Relaxed surfaces of Fe11Co2Rh3 (Pm-3m)

Miller indices refer to the conventional cell with roughly a = 5.8 Å. A slab's termination, or an adsorbate's site, needn't be the most stable one. Unless it was free, the lattice is the bulk crystal's, which may come from another functional.

A (110) slab (6 Co, 33 Fe and 9 Rh atoms, net moment 116 μB), relaxed in r2SCAN with the first 16 atoms held:
48
Lattice="5.808 0 0 0 8.2137 0 0 0 24.6364" pbc="T T F"
Fe 1.431 0 11.335
Fe 4.377 0 11.335
Fe 0 2.053 11.306
Rh 2.904 2.053 11.306
Fe 1.431 4.107 11.277
Fe 4.377 4.107 11.277
Fe 0 6.16 11.306
Rh 2.904 6.16 11.306
Co 0 0 13.359
Fe 2.904 0 13.359
Fe 1.431 2.024 13.359
Fe 4.377 2.024 13.359
Rh 0 4.107 13.359
Co 2.904 4.107 13.359
Fe 1.431 6.189 13.359
Fe 4.377 6.189 13.359
Fe 1.451 0 7.172
Fe 4.357 0 7.172
Fe 0 2.052 7.156
Rh 2.904 2.066 7.234
Fe 1.395 4.107 7.238
Fe 4.413 4.107 7.238
Rh 2.904 6.148 7.234
Fe 0 6.162 7.156
Rh 0 0 9.221
Co 2.904 0 9.246
Fe 1.435 2.084 9.242
Fe 4.373 2.084 9.242
Co 0 4.107 9.238
Fe 2.904 4.107 9.246
Fe 1.435 6.129 9.242
Fe 4.373 6.129 9.242
Fe 1.429 0 15.4
Fe 4.379 0 15.4
Fe 0 2.055 15.428
Rh 2.904 2.064 15.43
Fe 1.435 4.107 15.441
Fe 4.373 4.107 15.441
Rh 2.904 6.15 15.43
Fe 0 6.159 15.428
Co 2.904 0 17.334
Co 0 4.107 17.344
Rh 0 0 17.436
Fe 1.433 2.088 17.482
Fe 4.375 2.088 17.482
Fe 2.904 4.107 17.519
Fe 1.433 6.126 17.482
Fe 4.375 6.126 17.482

A (100) slab (4 Co, 22 Fe and 6 Rh atoms, net moment 78.6 μB), relaxed in r2SCAN with the first 16 atoms held:
32
Lattice="5.808 0 0 0 5.808 0 0 0 24.4833" pbc="T T F"
Fe 1.431 1.431 10.033
Fe 4.377 1.431 10.033
Fe 1.431 4.377 10.033
Fe 4.377 4.377 10.033
Fe 0 0 11.505
Rh 2.904 0 11.505
Rh 0 2.904 11.505
Co 2.904 2.904 11.505
Fe 1.431 1.431 12.978
Fe 4.377 1.431 12.978
Fe 1.431 4.377 12.978
Fe 4.377 4.377 12.978
Co 0 0 14.409
Fe 2.904 0 14.409
Fe 0 2.904 14.409
Rh 2.904 2.904 14.409
Fe 1.365 1.365 7.225
Fe 4.443 1.365 7.225
Fe 1.365 4.443 7.225
Fe 4.443 4.443 7.225
Rh 2.904 2.904 8.524
Co 0 0 8.606
Fe 2.904 0 8.559
Fe 0 2.904 8.559
Fe 1.423 1.423 15.879
Fe 4.385 1.423 15.879
Fe 1.423 4.385 15.879
Fe 4.385 4.385 15.879
Co 2.904 2.904 17.176
Rh 2.904 0 17.282
Rh 0 2.904 17.282
Fe 0 0 17.447

A (111) slab (8 Co, 44 Fe and 12 Rh atoms, net moment 154 μB), relaxed in r2SCAN with the first 24 atoms held:
64
Lattice="8.2137 0 0 4.1069 7.1133 0 0 0 26.9504" pbc="T T F"
Fe 8.214 4.742 11.326
Fe 2.083 1.202 11.373
Fe 6.131 1.202 11.373
Fe 4.107 4.708 11.373
Co 4.107 2.371 12.2
Rh 8.214 2.371 12.2
Rh 6.16 5.928 12.2
Rh 10.267 5.928 12.2
Fe 4.107 0.034 13.026
Fe 2.083 3.54 13.026
Fe 6.131 3.54 13.026
Fe 0 0 13.074
Fe 2.053 1.186 13.876
Fe 6.16 1.186 13.876
Fe 4.107 4.742 13.876
Co 8.214 4.742 13.876
Fe 8.214 2.337 14.727
Fe 4.107 2.371 14.679
Fe 6.131 5.945 14.727
Fe 10.296 5.945 14.727
Co 0 0 15.553
Rh 4.107 0 15.553
Rh 2.053 3.557 15.553
Rh 6.16 3.557 15.553
Fe 8.214 2.393 7.347
Fe 6.179 5.917 7.347
Fe 10.248 5.917 7.347
Co 4.107 2.371 7.41
Fe 0 0 8.095
Fe 6.188 3.573 8.108
Fe 10.239 3.573 8.108
Fe 8.214 7.081 8.108
Rh 2.052 1.185 8.766
Rh 6.162 1.185 8.766
Rh 4.107 4.744 8.766
Co 8.214 4.742 8.833
Fe 4.107 2.371 9.748
Fe 8.214 2.404 9.683
Fe 6.189 5.911 9.683
Fe 10.238 5.911 9.683
Co 0 0 10.54
Fe 4.107 0.005 10.526
Fe 2.058 3.554 10.526
Fe 6.156 3.554 10.526
Fe 2.026 1.17 16.374
Fe 6.188 1.17 16.374
Fe 8.214 4.742 16.389
Fe 4.107 4.774 16.374
Co 4.107 2.371 17.228
Fe 8.214 2.377 17.234
Fe 6.165 5.925 17.234
Fe 10.262 5.925 17.234
Fe 0 0 18.142
Fe 6.198 3.578 18.165
Fe 10.23 3.578 18.165
Fe 8.214 7.07 18.165
Rh 2.058 1.188 18.847
Rh 6.156 1.188 18.847
Rh 4.107 4.737 18.847
Co 8.214 4.742 18.761
Fe 4.107 2.371 19.625
Fe 8.214 2.462 19.592
Fe 6.239 5.882 19.592
Fe 10.188 5.882 19.592

A (210) slab (8 Co, 44 Fe and 12 Rh atoms, net moment 156.7 μB), relaxed in r2SCAN with the first 24 atoms held:
64
Lattice="5.808 0 0 0 12.987 0 0 0 24.0895" pbc="T T F"
Fe 0 0 10.426
Rh 2.904 0 10.426
Rh 0 6.494 10.426
Co 2.904 6.494 10.426
Fe 1.431 1.957 11.048
Fe 4.377 1.957 11.048
Fe 1.431 8.469 11.085
Fe 4.377 8.469 11.085
Fe 0 3.896 11.725
Rh 2.904 3.896 11.725
Co 0 10.39 11.725
Fe 2.904 10.39 11.725
Fe 1.431 5.835 12.402
Fe 4.377 5.835 12.402
Fe 1.431 12.31 12.365
Fe 4.377 12.31 12.365
Rh 0 1.299 13.023
Co 2.904 1.299 13.023
Fe 0 7.792 13.023
Rh 2.904 7.792 13.023
Fe 1.431 9.75 13.645
Fe 4.377 9.75 13.645
Fe 1.431 3.274 13.682
Fe 4.377 3.274 13.682
Fe 1.46 9.802 7.246
Fe 4.348 9.802 7.246
Fe 1.405 3.186 7.322
Fe 4.403 3.186 7.322
Fe 0 5.146 7.805
Rh 2.904 5.133 7.863
Rh 0 11.686 7.887
Co 2.904 11.643 7.982
Fe 1.439 0.686 8.43
Fe 4.369 0.686 8.43
Fe 1.442 7.125 8.418
Fe 4.366 7.125 8.418
Co 0 2.582 9.137
Fe 2.904 2.577 9.12
Fe 0 9.077 9.071
Rh 2.904 9.056 9.104
Fe 1.44 4.519 9.772
Fe 4.368 4.519 9.772
Fe 1.424 11.025 9.822
Fe 4.384 11.025 9.822
Co 0 5.197 14.336
Fe 2.904 5.194 14.321
Fe 0 11.678 14.319
Rh 2.904 11.702 14.327
Fe 1.431 0.667 14.994
Fe 4.377 0.667 14.994
Fe 1.436 7.134 14.955
Fe 4.372 7.134 14.955
Rh 2.904 2.656 15.63
Rh 0 9.105 15.646
Co 2.904 9.109 15.563
Fe 0 2.579 15.766
Fe 1.405 4.623 16.236
Fe 4.403 4.623 16.236
Fe 1.44 11.091 16.263
Fe 4.368 11.091 16.263
Co 0 12.973 16.743
Fe 2.904 0.209 16.833
Rh 2.904 6.536 16.844
Fe 0 6.738 16.846

A (211) slab (10 Co, 55 Fe and 15 Rh atoms, net moment 194.9 μB), relaxed in r2SCAN with the first 32 atoms held:
80
Lattice="8.2137 0 0 0 10.0597 0 0 0 25.0605" pbc="T T F"
Rh 0 0 10.744
Co 4.107 0 10.744
Fe 0 2.527 10.71
Fe 4.107 2.479 10.744
Fe 0 5.03 10.744
Co 4.107 5.03 10.744
Fe 4.107 7.581 10.744
Fe 0 7.533 10.777
Fe 2.083 0.826 11.912
Fe 6.131 0.826 11.912
Rh 2.053 3.353 11.929
Rh 6.16 3.353 11.929
Fe 2.024 5.88 11.946
Fe 6.189 5.88 11.946
Fe 2.053 8.383 11.929
Fe 6.16 8.383 11.929
Co 0 1.677 13.115
Fe 4.107 1.677 13.115
Fe 0 4.227 13.115
Fe 4.107 4.18 13.148
Co 0 6.706 13.115
Rh 4.107 6.706 13.115
Fe 0 9.186 13.115
Fe 4.107 9.233 13.081
Rh 2.053 0 14.3
Rh 6.16 0 14.3
Fe 2.083 2.527 14.317
Fe 6.131 2.527 14.317
Fe 2.053 5.03 14.3
Fe 6.16 5.03 14.3
Fe 2.024 7.533 14.283
Fe 6.189 7.533 14.283
Fe 1.98 7.427 7.221
Fe 6.234 7.427 7.221
Fe 1.983 2.444 7.285
Fe 6.231 2.444 7.285
Fe 2.03 4.936 7.251
Fe 6.184 4.936 7.251
Rh 2.051 9.962 7.29
Rh 6.163 9.962 7.29
Fe 4.107 0.84 8.341
Fe 0 0.869 8.327
Rh 4.107 3.362 8.318
Fe 0 5.851 8.314
Fe 4.107 5.903 8.289
Fe 4.107 8.373 8.286
Co 0 3.357 8.379
Co 0 8.367 8.396
Fe 2.05 1.679 9.546
Fe 6.163 1.679 9.546
Fe 2.031 4.181 9.545
Fe 6.183 4.181 9.545
Rh 2.057 6.701 9.555
Rh 6.157 6.701 9.555
Fe 2.096 9.225 9.585
Fe 6.117 9.225 9.585
Fe 0 5.882 15.422
Fe 0 0.841 15.499
Fe 4.107 0.886 15.484
Rh 0 3.351 15.479
Co 4.107 3.354 15.488
Fe 4.107 5.828 15.48
Fe 0 8.384 15.496
Co 4.107 8.383 15.484
Fe 2.041 1.667 16.733
Fe 6.173 1.667 16.733
Fe 2.074 4.134 16.717
Fe 6.14 4.134 16.717
Rh 2.051 6.685 16.717
Rh 6.163 6.685 16.717
Fe 2.029 9.207 16.75
Fe 6.185 9.207 16.75
Co 0 5.091 17.625
Co 0 0.07 17.65
Rh 4.107 0.124 17.765
Fe 0 2.591 17.834
Fe 4.107 2.667 17.752
Fe 4.107 5.13 17.781
Fe 0 7.672 17.79
Fe 4.107 7.656 17.781

A (221) slab (12 Co, 66 Fe and 18 Rh atoms, net moment 233.3 μB), relaxed in r2SCAN with the first 36 atoms held:
96
Lattice="8.2137 0 0 4.1069 12.3206 0 0 0 25.9835" pbc="T T F"
Fe 2.024 1.388 11.042
Fe 6.189 1.388 11.042
Fe 4.107 7.558 11.014
Fe 8.214 7.539 11.07
Rh 4.107 2.738 11.519
Co 8.214 2.738 11.519
Fe 6.16 8.898 11.519
Fe 10.267 8.898 11.519
Fe 2.024 4.087 11.996
Fe 6.189 4.087 11.996
Fe 8.214 10.238 12.024
Fe 4.107 10.257 11.969
Co 4.107 5.476 12.487
Fe 8.214 5.476 12.487
Rh 6.16 11.636 12.487
Rh 10.267 11.636 12.487
Fe 4.107 0.694 13.006
Fe 8.214 0.714 12.95
Fe 6.189 6.864 12.978
Fe 10.238 6.864 12.978
Fe 2.053 2.053 13.455
Fe 6.16 2.053 13.455
Rh 4.107 8.214 13.455
Co 8.214 8.214 13.455
Fe 8.214 3.413 13.905
Fe 6.189 9.563 13.932
Fe 10.238 9.563 13.932
Fe 4.107 3.393 13.96
Rh 2.053 4.791 14.423
Rh 6.16 4.791 14.423
Co 4.107 10.952 14.423
Fe 8.214 10.952 14.423
Fe 2.083 0.019 14.914
Fe 6.131 0.019 14.914
Fe 4.107 6.17 14.941
Fe 8.214 6.189 14.886
Fe 2.183 2.87 7.291
Fe 6.031 2.87 7.291
Rh 8.214 4.148 7.693
Co 4.107 4.207 7.847
Fe 6.179 10.291 7.819
Fe 10.248 10.291 7.819
Fe 2.074 5.518 8.12
Fe 6.14 5.518 8.12
Fe 8.214 11.781 8.147
Fe 4.107 11.65 8.209
Rh 2.049 0.711 8.634
Rh 6.165 0.711 8.634
Fe 4.107 6.871 8.554
Co 8.214 6.844 8.737
Fe 4.107 2.092 9.002
Fe 8.214 2.079 9.032
Fe 6.124 8.182 9.131
Fe 10.304 8.182 9.131
Co 4.107 9.552 9.541
Rh 8.214 9.566 9.453
Fe 2.061 3.444 9.576
Fe 6.153 3.444 9.576
Fe 4.107 4.802 10.079
Fe 8.214 4.765 10.081
Fe 6.129 10.923 10.059
Fe 10.299 10.923 10.059
Co 4.107 -0.001 10.545
Fe 8.214 0.004 10.542
Rh 2.06 6.158 10.557
Rh 6.154 6.158 10.557
Co 4.107 1.368 15.392
Rh 8.214 1.38 15.397
Fe 6.157 7.527 15.404
Fe 10.27 7.527 15.404
Fe 8.214 8.885 15.789
Fe 2.086 2.721 15.865
Fe 6.128 2.721 15.865
Fe 4.107 8.884 15.889
Fe 4.107 4.105 16.366
Co 8.214 4.101 16.359
Rh 6.167 10.275 16.467
Rh 10.26 10.275 16.467
Fe 4.107 11.688 16.799
Fe 8.214 11.708 16.814
Fe 2.087 5.51 16.941
Fe 6.127 5.51 16.941
Co 4.107 6.829 17.237
Rh 8.214 6.84 17.302
Fe 2.054 0.653 17.36
Fe 6.16 0.653 17.36
Fe 4.107 1.98 17.748
Fe 8.214 2.005 17.823
Fe 6.101 8.072 17.791
Fe 10.327 8.072 17.791
Co 8.214 9.493 18.019
Fe 4.107 9.525 18.133
Rh 2.065 3.386 18.215
Rh 6.149 3.386 18.215
Fe 4.107 4.833 18.62
Fe 8.214 4.734 18.665
